Relaxed structures: Pnma MoO3(100) on Fm-3m Be2C(111)

4 cells of MoO3(100) on 7 of Be2C(111), with [021] along [2-31]; the film is strained by +3.7% and −5.0% in the plane and +1.4% along its normal. The learned potential PET-MAD placed the film on the substrate, for up to three pairs of terminations. DFT then relaxed up to 6 Å on each side of the interface, with the rest of the substrate held and the rest of the film rigid, and the same atoms of each slab alone.

The interface (112 Be, 56 C, 24 Mo and 72 O atoms), relaxed in r2SCAN+rVV10:
264
Lattice="-1.5291 7.9457 0 -6.1166 -5.2971 0 0 0 53.76" pbc="T T F"
Be -6.116 -1.764 6.607
Be -3.058 -1.764 6.607
Be -4.587 0.885 6.607
Be -1.529 0.885 6.607
Be -6.116 3.534 6.607
Be -3.058 3.534 6.607
Be -1.529 6.182 6.607
C -6.115 -3.531 7.08
C -4.586 -0.882 7.08
C -1.528 -0.882 7.08
C -6.115 1.767 7.08
C -3.057 1.767 7.08
C -4.586 4.415 7.08
C -1.528 4.415 7.08
Be -6.116 -5.296 7.701
Be -4.586 -2.647 7.701
Be -6.115 0.002 7.701
Be -3.057 0.001 7.701
Be -4.586 2.65 7.701
Be -1.528 2.65 7.701
Be -3.057 5.299 7.701
Be -6.115 -3.53 8.956
Be -4.586 -0.882 8.956
Be -1.528 -0.882 8.956
Be -6.115 1.767 8.956
Be -3.057 1.767 8.956
Be -4.586 4.415 8.956
Be -1.528 4.415 8.956
C -4.587 -2.648 9.593
C -6.116 0.001 9.593
C -3.058 0.001 9.593
C 0 0.001 9.593
C -4.587 2.649 9.593
C -1.529 2.649 9.593
C -3.058 5.298 9.593
Be -6.116 -1.765 10.202
Be -3.058 -1.765 10.202
Be -4.587 0.883 10.202
Be -1.529 0.883 10.202
Be -6.116 3.532 10.202
Be -3.058 3.532 10.202
Be -1.529 6.181 10.202
Be -4.587 -2.649 11.444
Be -6.117 0 11.444
Be -3.058 0 11.444
Be 0 0 11.444
Be -4.587 2.649 11.444
Be -1.529 2.649 11.444
Be -3.058 5.297 11.444
C -6.117 -1.766 12.068
C -3.058 -1.766 12.068
C -4.587 0.883 12.068
C -1.529 0.883 12.068
C -6.117 3.531 12.068
C -3.058 3.531 12.068
C -1.529 6.18 12.068
Be -6.117 -3.531 12.692
Be -4.587 -0.883 12.692
Be -1.529 -0.883 12.692
Be -6.117 1.766 12.692
Be -3.058 1.766 12.692
Be -4.587 4.414 12.692
Be -1.529 4.414 12.692
Be -6.117 -1.766 13.941
Be -3.058 -1.766 13.941
Be -4.587 0.883 13.941
Be -1.529 0.883 13.941
Be -6.117 3.531 13.941
Be -3.058 3.531 13.941
Be -1.529 6.18 13.941
C -6.117 -3.531 14.565
C -4.587 -0.883 14.565
C -1.529 -0.883 14.565
C -6.117 1.766 14.565
C -3.058 1.766 14.565
C -4.587 4.414 14.565
C -1.529 4.414 14.565
Be -4.587 -2.649 15.189
Be -6.117 0 15.189
Be -3.058 0 15.189
Be 0 0 15.189
Be -4.587 2.649 15.189
Be -1.529 2.649 15.189
Be -3.058 5.297 15.189
Be -6.117 -3.531 16.438
Be -4.587 -0.883 16.438
Be -1.529 -0.883 16.438
Be -6.117 1.766 16.438
Be -3.058 1.766 16.438
Be -4.587 4.414 16.438
Be -1.529 4.414 16.438
C -4.587 -2.649 17.062
C -6.117 0 17.062
C -3.058 0 17.062
C 0 0 17.062
C -4.587 2.649 17.062
C -1.529 2.649 17.062
C -3.058 5.297 17.062
Be -6.117 -1.766 17.686
Be -3.058 -1.766 17.686
Be -4.587 0.883 17.686
Be -1.529 0.883 17.686
Be -6.117 3.531 17.686
Be -3.058 3.531 17.686
Be -1.529 6.18 17.686
Be -4.587 -2.649 18.935
Be -6.117 0 18.935
Be -3.058 0 18.935
Be 0 0 18.935
Be -4.587 2.649 18.935
Be -1.529 2.649 18.935
Be -3.058 5.297 18.935
C -6.117 -1.766 19.559
C -3.058 -1.766 19.559
C -4.587 0.883 19.559
C -1.529 0.883 19.559
C -6.117 3.531 19.559
C -3.058 3.531 19.559
C -1.529 6.18 19.559
Be -6.117 -3.531 20.183
Be -4.587 -0.883 20.183
Be -1.529 -0.883 20.183
Be -6.117 1.766 20.183
Be -3.058 1.766 20.183
Be -4.587 4.414 20.183
Be -1.529 4.414 20.183
Be -6.114 -1.775 21.442
Be -3.059 -1.767 21.444
Be -4.577 0.873 21.441
Be -1.534 0.872 21.446
Be -6.114 3.532 21.443
Be -3.049 3.526 21.438
Be -1.517 6.176 21.441
C -6.124 -3.53 22.045
C -4.588 -0.883 22.041
C -1.532 -0.878 22.046
C -6.11 1.77 22.035
C -3.061 1.761 22.046
C -4.585 4.425 22.037
C -1.523 4.412 22.035
Be -4.607 -2.631 22.719
Be -6.098 -0.003 22.701
Be -3.08 -0.007 22.737
Be -0.003 0.007 22.704
Be -1.546 2.637 22.711
Be -4.57 2.665 22.689
Be -3.04 5.311 22.688
Be -6.071 1.756 23.94
Be -4.574 4.459 23.947
Be -6.154 -3.524 24.006
Be -1.548 -0.88 24.001
Be -3.068 1.717 24.028
Be -1.479 4.391 23.96
Be -4.582 -0.891 24.066
C -6.121 0.017 24.535
C -7.623 2.637 24.543
C -4.579 2.69 24.526
C -3.02 5.292 24.519
C -4.596 -2.662 24.557
C -3.073 -0.014 24.603
C -1.548 2.65 24.563
Be -6.117 3.55 25.034
Be -3.053 3.555 25.031
Be -1.513 6.189 25.033
Be -3.048 -1.806 25.329
Be -6.146 -1.743 25.323
Be -1.547 0.865 25.316
Be -4.67 0.954 25.346
O -2.847 -2.23 26.903
O -6.155 -1.62 26.941
O -1.444 0.709 26.923
O -5.002 1.361 26.913
O -6.954 2.465 28.523
O -2.102 4.483 28.459
Mo -6.594 -1.402 28.612
Mo -1.551 0.587 28.646
Mo -5.303 1.828 28.567
Mo -4.371 5.332 28.601
O -3.224 1.101 28.859
O -4.464 3.499 28.916
O -4.449 -2.132 28.992
O -1.771 -1.206 29.244
O -5.748 0.114 29.286
O -0.709 2.157 29.275
O -5.135 1.854 30.871
O -3.991 5.097 30.945
O -6.337 -1.483 31.027
O -1.307 0.487 30.967
O -4.86 -3.838 31.414
O -3.75 -0.511 31.403
O -2.592 2.758 31.413
O -1.431 6.115 31.424
Mo -6.488 -3.276 31.621
Mo -1.546 -1.292 31.616
Mo -5.383 0.059 31.611
Mo -4.208 3.344 31.62
O -1.734 -1.225 33.279
O -5.557 0.099 33.279
O -0.587 2.086 33.279
O -4.41 3.41 33.279
O -4.195 -2.215 33.775
O -3.048 1.096 33.775
O -6.871 2.42 33.775
O -1.901 4.407 33.775
Mo -4.014 -2.268 35.436
Mo -2.867 1.043 35.436
Mo -6.69 2.367 35.436
Mo -1.72 4.354 35.436
O -6.212 -1.462 35.7
O -1.242 0.525 35.7
O -5.065 1.849 35.7
O -3.918 5.16 35.7
O -4.973 -3.782 36.047
O -3.826 -0.471 36.047
O -2.679 2.839 36.047
O -1.532 6.15 36.047
O -4.391 -2.139 37.913
O -3.244 1.172 37.913
O -7.067 2.496 37.913
O -2.098 4.482 37.913
O -2.017 -1.139 38.27
O -5.84 0.186 38.27
O -0.87 2.172 38.27
O -4.693 3.496 38.27
Mo -5.36 -3.656 38.514
Mo -4.213 -0.345 38.514
Mo -3.066 2.966 38.514
Mo -1.919 6.277 38.514
O -5.18 -3.714 40.175
O -4.033 -0.403 40.175
O -2.886 2.908 40.175
O -1.739 6.218 40.175
O -6.495 -1.387 40.676
O -1.526 0.599 40.676
O -5.348 1.924 40.676
O -4.202 5.234 40.676
Mo -6.668 -1.332 42.342
Mo -1.698 0.655 42.342
Mo -5.521 1.979 42.342
Mo -4.374 5.29 42.342
O -4.463 -2.097 42.569
O -3.316 1.214 42.569
O -7.139 2.538 42.569
O -2.169 4.525 42.569
O -1.884 -1.135 42.953
O -5.707 0.189 42.953
O -0.738 2.176 42.953
O -4.56 3.5 42.953
O -6.349 -1.443 44.815
O -1.38 0.544 44.815
O -5.203 1.868 44.815
O -4.056 5.179 44.815
O -4.917 -3.792 45.247
O -3.77 -0.482 45.247
O -2.623 2.829 45.247
O -1.476 6.14 45.247
Mo -1.576 -1.243 45.439
Mo -5.399 0.081 45.439
Mo -0.429 2.067 45.439
Mo -4.252 3.392 45.439
O -1.776 -1.172 47.092
O -5.599 0.153 47.092
O -0.63 2.139 47.092
O -4.452 3.463 47.092

The strained slab of Pnma MoO3(100) alone (24 Mo and 72 O atoms), relaxed in r2SCAN+rVV10:
96
Lattice="-1.5291 7.9457 0 -6.1166 -5.2971 0 0 0 33.6" pbc="T T F"
O -6.424 -1.45 6.739
O -1.454 0.537 6.74
O -5.277 1.861 6.74
O -4.13 5.172 6.739
Mo -6.622 -1.381 8.394
Mo -1.653 0.605 8.394
Mo -5.476 1.929 8.394
Mo -4.329 5.24 8.394
O -4.427 -2.143 8.59
O -3.28 1.168 8.591
O -7.103 2.492 8.591
O -2.133 4.479 8.591
O -1.84 -1.184 9.01
O -5.663 0.14 9.01
O -0.693 2.127 9.01
O -4.516 3.451 9.01
O -6.307 -1.492 10.832
O -1.337 0.494 10.832
O -5.16 1.818 10.832
O -4.013 5.129 10.832
O -4.869 -3.844 11.221
O -3.722 -0.534 11.221
O -2.575 2.777 11.222
O -1.428 6.088 11.221
Mo -6.488 -3.284 11.441
Mo -1.518 -1.297 11.441
Mo -5.341 0.027 11.44
Mo -4.194 3.338 11.44
O -1.702 -1.235 13.103
O -5.525 0.09 13.103
O -0.555 2.076 13.103
O -4.378 3.4 13.103
O -4.163 -2.224 13.599
O -3.017 1.086 13.599
O -6.839 2.411 13.599
O -1.87 4.397 13.599
Mo -3.982 -2.277 15.26
Mo -2.835 1.034 15.26
Mo -6.658 2.358 15.26
Mo -1.688 4.344 15.26
O -6.18 -1.471 15.524
O -1.21 0.515 15.524
O -5.033 1.84 15.524
O -3.886 5.15 15.524
O -4.941 -3.792 15.871
O -3.795 -0.481 15.871
O -2.648 2.83 15.871
O -1.501 6.141 15.871
O -4.36 -2.149 17.737
O -3.213 1.162 17.737
O -7.036 2.486 17.737
O -2.066 4.473 17.737
O -1.985 -1.148 18.094
O -5.808 0.176 18.094
O -0.838 2.163 18.094
O -4.661 3.487 18.094
Mo -5.328 -3.665 18.338
Mo -4.181 -0.354 18.338
Mo -3.034 2.956 18.338
Mo -1.887 6.267 18.338
O -5.148 -3.723 19.999
O -4.001 -0.412 19.999
O -2.854 2.898 19.999
O -1.708 6.209 19.999
O -6.463 -1.397 20.5
O -1.494 0.59 20.5
O -5.317 1.914 20.5
O -4.17 5.225 20.5
Mo -6.636 -1.341 22.166
Mo -1.667 0.645 22.166
Mo -5.49 1.97 22.166
Mo -4.343 5.28 22.166
O -4.431 -2.106 22.393
O -3.284 1.204 22.393
O -7.107 2.529 22.393
O -2.137 4.515 22.393
O -1.853 -1.144 22.778
O -5.676 0.18 22.778
O -0.706 2.166 22.778
O -4.529 3.491 22.778
O -6.318 -1.452 24.64
O -1.348 0.534 24.64
O -5.171 1.859 24.64
O -4.024 5.169 24.64
O -4.885 -3.802 25.071
O -3.738 -0.491 25.071
O -2.592 2.82 25.071
O -1.445 6.13 25.071
Mo -1.545 -1.253 25.263
Mo -5.368 0.072 25.263
Mo -0.398 2.058 25.263
Mo -4.221 3.382 25.263
O -1.745 -1.181 26.916
O -5.567 0.143 26.916
O -0.598 2.13 26.916
O -4.421 3.454 26.916
